Relaxed surfaces of Mg2Rh5NiB2 (P4/mbm)

Miller indices refer to the conventional cell with roughly a = 9.3 Å, c = 2.9 Å. A slab's termination, or an adsorbate's site, needn't be the most stable one. Unless it was free, the lattice is the bulk crystal's, which may come from another functional.

A (110) slab (8 B, 8 Mg, 4 Ni and 20 Rh atoms, net moment 6.6 μB), relaxed in r2SCAN:
40
Lattice="2.889 0 0 0 13.1294 0 0 0 27.4694" pbc="T T F"
Ni 0 13.113 7.23
Rh 1.445 1.861 8.214
Mg 0 9.917 8.236
Rh 1.445 4.791 8.319
B 0 3.352 8.534
Rh 1.445 7.434 9.033
Rh 1.445 12.197 9.044
B 0 8.132 10.349
Mg 0 0.971 10.489
Rh 1.445 3.284 10.488
Rh 1.445 9.833 10.461
B 0 11.504 10.462
Mg 0 5.583 10.572
Rh 1.445 7.535 11.867
Rh 1.445 12.166 11.885
B 0 3.265 12.073
Rh 1.445 1.857 12.808
Rh 1.445 4.669 12.832
Mg 0 9.833 12.767
Ni 0 6.563 13.709
Ni 0 13.128 13.76
Rh 1.445 11.234 14.638
Mg 0 3.268 14.702
Rh 1.445 8.422 14.661
B 0 9.829 15.397
Rh 1.445 0.97 15.602
Rh 1.445 5.601 15.585
Mg 0 12.148 16.897
Rh 1.445 3.269 17.008
B 0 4.939 17.008
Mg 0 7.536 16.981
Rh 1.445 9.849 16.982
B 0 1.568 17.121
Rh 1.445 0.869 18.436
Rh 1.445 5.632 18.426
B 0 9.917 18.935
Mg 0 3.352 19.233
Rh 1.445 11.356 19.151
Rh 1.445 8.425 19.255
Ni 0 6.548 20.239

A (110) slab (8 B, 8 Mg, 4 Ni and 20 Rh atoms, net moment 6.5 μB), relaxed in r2SCAN with the first 14 atoms held:
40
Lattice="2.889 0 0 0 13.1294 0 0 0 26.5278" pbc="T T F"
Rh 1.445 0.942 11.864
Rh 1.445 5.623 11.864
B 0 9.847 12.122
Mg 0 3.282 12.767
Rh 1.445 8.436 12.793
Rh 1.445 11.259 12.793
Ni 0 0 13.735
Ni 0 6.565 13.735
Rh 1.445 1.871 14.676
Rh 1.445 4.694 14.676
Mg 0 9.847 14.703
B 0 3.282 15.347
Rh 1.445 7.506 15.606
Rh 1.445 12.188 15.606
Ni 0 0.049 7.195
Ni 0 6.515 7.195
Mg 0 3.282 8.218
Rh 1.445 8.388 8.209
Rh 1.445 11.307 8.209
B 0 9.847 8.619
Rh 1.445 0.953 9.019
Rh 1.445 5.612 9.019
B 0 1.61 10.44
B 0 4.955 10.44
Rh 1.445 3.282 10.476
Mg 0 7.539 10.467
Rh 1.445 9.847 10.473
Mg 0 12.156 10.467
Mg 0 0.991 16.945
Mg 0 5.574 16.945
Rh 1.445 3.282 16.972
Rh 1.445 9.847 17
B 0 8.147 17.1
B 0 11.547 17.1
Rh 1.445 7.433 18.425
Rh 1.445 12.261 18.425
B 0 3.282 18.899
Rh 1.445 1.813 19.173
Rh 1.445 4.751 19.173
Mg 0 9.847 19.212

A (210) slab (12 B, 12 Mg, 6 Ni and 30 Rh atoms, net moment 10 μB), relaxed in r2SCAN with the first 26 atoms held:
60
Lattice="2.889 0 0 0 20.7595 0 0 0 27.0353" pbc="T T F"
Mg 0 13.188 11.322
Rh 1.445 1.774 11.445
Rh 1.445 6.228 11.442
Rh 1.445 10.681 11.438
Ni 0 16.608 11.442
Mg 0 20.028 11.561
Mg 0 8.424 12.174
Rh 1.445 15.123 12.919
Rh 1.445 18.085 12.927
B 0 5.7 13.026
B 0 10.871 12.99
Rh 1.445 4.149 13.216
Ni 0 2.076 13.518
Rh 1.445 12.456 13.518
Rh 1.445 0.003 13.819
B 0 14.04 14.046
B 0 19.212 14.009
Rh 1.445 6.827 14.109
Rh 1.445 9.789 14.117
Mg 0 16.488 14.862
Mg 0 4.884 15.474
Rh 1.445 2.378 15.59
Ni 0 8.304 15.594
Rh 1.445 14.23 15.597
Rh 1.445 18.684 15.594
Mg 0 11.724 15.713
Mg 0 0.882 7.295
Ni 0 4.094 7.266
Rh 1.445 19.034 7.318
Mg 0 16.755 8.143
Rh 1.445 2.717 8.775
Rh 1.445 5.532 8.832
B 0 19.195 8.813
B 0 13.94 9.032
Rh 1.445 12.496 9.158
Ni 0 10.358 9.317
Rh 1.445 0.026 9.385
B 0 6.774 9.675
Rh 1.445 8.289 9.756
Rh 1.445 15.194 9.767
B 0 1.611 9.892
Rh 1.445 18.13 9.997
Mg 0 4.046 10.757
Mg 0 0.114 16.23
Rh 1.445 6.778 17.024
Rh 1.445 9.785 17.044
B 0 2.479 17.203
Rh 1.445 16.634 17.286
B 0 18.173 17.403
Rh 1.445 4.119 17.641
Ni 0 14.561 17.725
Rh 1.445 12.459 17.818
Rh 1.445 19.437 18.137
Rh 1.445 1.385 18.235
B 0 5.723 18.212
B 0 10.94 18.271
Mg 0 8.229 18.869
Mg 0 3.32 19.729
Rh 1.445 5.872 19.7
Rh 1.445 10.375 19.666

A (100) slab (8 B, 8 Mg, 4 Ni and 20 Rh atoms, net moment 6.6 μB), relaxed in r2SCAN with the first 20 atoms held:
40
Lattice="2.889 0 0 0 9.2839 0 0 0 32.452" pbc="T T F"
Mg 0 1.637 11.812
Rh 1.445 3.985 12.164
Rh 1.445 8.627 12.829
Mg 0 6.279 13.181
B 0 3.461 13.636
Rh 1.445 1.989 14.16
Ni 0 0 14.817
Rh 1.445 4.642 14.817
Rh 1.445 7.295 15.474
B 0 5.823 15.998
Mg 0 3.005 16.454
Rh 1.445 0.657 16.806
Rh 1.445 5.299 17.471
Mg 0 7.647 17.823
B 0 1.181 18.278
Rh 1.445 2.653 18.802
Rh 1.445 0 19.459
Ni 0 4.642 19.459
Rh 1.445 6.631 20.116
B 0 8.103 20.64
Mg 0 3.224 7.399
Rh 1.445 0.792 7.55
Rh 1.445 5.335 8.215
Mg 0 7.598 8.54
B 0 1.194 8.986
Rh 1.445 2.644 9.641
Ni 0 4.684 10.092
Rh 1.445 9.267 10.166
Rh 1.445 6.627 10.861
B 0 8.106 11.352
Mg 0 1.626 21.045
Rh 1.445 3.981 21.45
Rh 1.445 8.601 22.127
Mg 0 6.184 22.383
B 0 3.395 22.941
Rh 1.445 1.933 23.295
Ni 0 0.05 24.17
Rh 1.445 4.534 24.181
Rh 1.445 7.255 24.567
B 0 5.901 24.824

A (310) slab (16 B, 16 Mg, 8 Ni and 40 Rh atoms, net moment 13.5 μB), relaxed in r2SCAN with the first 33 atoms held:
80
Lattice="2.889 0 0 0 29.3583 0 0 0 26.8301" pbc="T T F"
Mg 0 24.089 11.141
B 0 13.958 11.548
Ni 0 2.936 11.574
Rh 1.445 15.521 11.579
Ni 0 17.615 11.574
Rh 1.445 19.709 11.568
B 0 21.272 11.599
Mg 0 11.141 12.007
Mg 0 6.304 12.176
B 0 26.397 12.295
Rh 1.445 8.802 12.415
Rh 1.445 1.257 12.826
Rh 1.445 22.234 12.831
Rh 1.445 13.211 13.042
Rh 1.445 27.89 13.042
Rh 1.445 4.188 13.253
Rh 1.445 25.166 13.257
Rh 1.445 17.621 13.668
B 0 0.026 13.788
Mg 0 20.118 13.907
Mg 0 15.281 14.077
B 0 5.151 14.484
Rh 1.445 6.713 14.515
Ni 0 8.807 14.51
Rh 1.445 10.902 14.504
B 0 12.464 14.535
Ni 0 23.487 14.51
Mg 0 2.334 14.942
Mg 0 26.855 15.112
B 0 17.589 15.231
Rh 1.445 29.353 15.351
Rh 1.445 13.427 15.766
Rh 1.445 21.808 15.762
Rh 1.445 1.462 7.249
Rh 1.445 21.738 7.527
Rh 1.445 5.948 7.839
Mg 0 8.488 8.161
Mg 0 3.482 8.322
B 0 22.832 8.499
B 0 0.715 8.555
Ni 0 11.765 8.584
Ni 0 26.439 8.56
Rh 1.445 24.334 8.785
Rh 1.445 28.52 8.819
Mg 0 19.839 9.118
B 0 5.848 9.328
Mg 0 15.188 9.299
Rh 1.445 17.522 9.564
Rh 1.445 1.696 9.925
Rh 1.445 10.127 9.887
Rh 1.445 7.368 10.126
Rh 1.445 21.988 10.136
Rh 1.445 12.999 10.304
Rh 1.445 4.651 10.364
Rh 1.445 26.439 10.715
B 0 8.872 10.837
Mg 0 28.968 11.025
Rh 1.445 4.402 15.941
Rh 1.445 19.085 15.955
Rh 1.445 16.355 16.196
Rh 1.445 24.647 16.378
Rh 1.445 8.824 16.607
Mg 0 11.216 16.798
B 0 20.571 16.76
Mg 0 6.47 16.889
Rh 1.445 2.112 17.328
B 0 25.788 17.273
Rh 1.445 27.236 17.349
Ni 0 0.01 17.503
Ni 0 14.752 17.46
B 0 3.592 17.668
Mg 0 22.887 17.792
Mg 0 17.961 17.926
B 0 8.675 18.236
Rh 1.445 20.506 18.264
Rh 1.445 12.914 18.542
Rh 1.445 4.73 18.568
Rh 1.445 7.417 18.959
Rh 1.445 10.192 19.017
B 0 11.692 19.192

A (311) slab (20 B, 20 Mg, 10 Ni and 50 Rh atoms, net moment 17.5 μB), relaxed in r2SCAN:
100
Lattice="9.723 0 0 -2.5753 12.4369 0 0 0 24.6282" pbc="T T F"
Rh 3.249 11.737 7.436
Rh 2.522 1.781 7.848
B 1.601 3.524 7.771
Mg 0.111 7.033 7.783
Mg 4.838 9.212 7.932
Rh -0.264 4.36 8.143
Rh 7.312 8.173 8.132
B 6.868 0.848 8.21
Rh 2.258 5.525 8.246
Ni 7.116 5.552 8.184
B 7.321 10.154 8.252
Rh 5.808 11.734 8.271
Ni 0.949 11.813 8.299
Rh 7.073 2.941 8.401
Mg -0.052 1.635 8.459
Mg 4.348 3.683 8.459
Rh 4.766 6.563 8.46
B 2.982 7.555 8.645
Rh 2.21 9.511 8.647
Rh -1.361 11.705 9.149
Rh 5.06 1.148 9.246
B 0.742 5.292 9.707
Mg -0.49 9.213 9.724
Rh 1.699 3.4 9.881
Mg 3.919 11.073 10.037
Rh -1.104 6.347 10.096
Ni 2.716 1.088 10.218
B 6.052 2.715 10.203
Ni 6.29 7.34 10.236
Rh 1.411 7.387 10.203
Rh 6.524 9.877 10.181
B 6.538 11.996 10.235
Rh 7.587 1.131 10.294
Rh 6.065 4.806 10.385
Rh 3.95 8.318 10.46
Mg 8.757 3.551 10.599
Mg 3.399 5.5 10.668
B 2.128 9.379 10.733
Rh 1.187 11.285 10.737
Rh 0.398 1.141 11.29
Rh 4.187 2.925 11.276
B -0.118 7.154 11.781
Rh 0.813 5.247 11.852
Mg -1.386 11.006 11.884
Mg 5.585 0.499 12.029
Rh 7.768 8.189 12.144
Rh 5.659 11.709 12.179
B 8.284 1.396 12.35
Ni 1.857 2.959 12.314
Rh 6.719 2.959 12.314
B 5.153 4.523 12.279
Rh 0.569 9.178 12.314
Ni 5.431 9.178 12.314
Rh 5.203 6.646 12.449
Rh 3.094 10.167 12.484
Mg 7.852 5.419 12.599
Mg 2.525 7.349 12.744
Rh 2.901 0.672 12.776
B 1.257 11.202 12.847
Rh 3.316 4.778 13.338
Rh -0.472 2.994 13.352
Rh -0.048 7.07 13.891
B -0.989 8.976 13.896
Mg 0.315 0.418 13.96
Mg 4.68 2.368 14.029
Rh 7.372 1.113 14.243
Rh 6.912 10.038 14.168
Rh 5.851 4.788 14.334
B 7.385 3.204 14.426
Ni 0.998 4.831 14.41
B 4.324 6.36 14.394
Rh 4.338 8.478 14.448
Rh -0.273 10.969 14.425
Ni 4.572 11.015 14.392
Rh 2.242 12.009 14.532
Mg 6.943 7.282 14.591
Rh 2.015 2.519 14.747
B 2.972 0.626 14.921
Mg 1.629 9.143 14.904
Rh 8.377 4.771 15.382
Rh 2.5 6.65 15.479
Rh -1.071 8.844 15.981
B -1.843 10.801 15.983
Mg 9.089 2.236 16.17
Rh 6.364 2.978 16.227
Mg 3.766 4.284 16.169
Rh 6.096 11.793 16.168
Ni 0.19 6.542 16.329
Rh 1.456 0.394 16.382
Ni 6.321 0.367 16.444
B 6.569 5.071 16.418
Rh 5.054 6.621 16.357
B 3.541 8.202 16.376
Rh 3.978 1.558 16.486
Rh 3.55 10.183 16.496
Mg 6.023 9.143 16.696
Rh 1.192 4.138 16.78
Mg 1.027 11.323 16.845
B 2.113 2.395 16.857
Rh 7.612 6.619 17.192
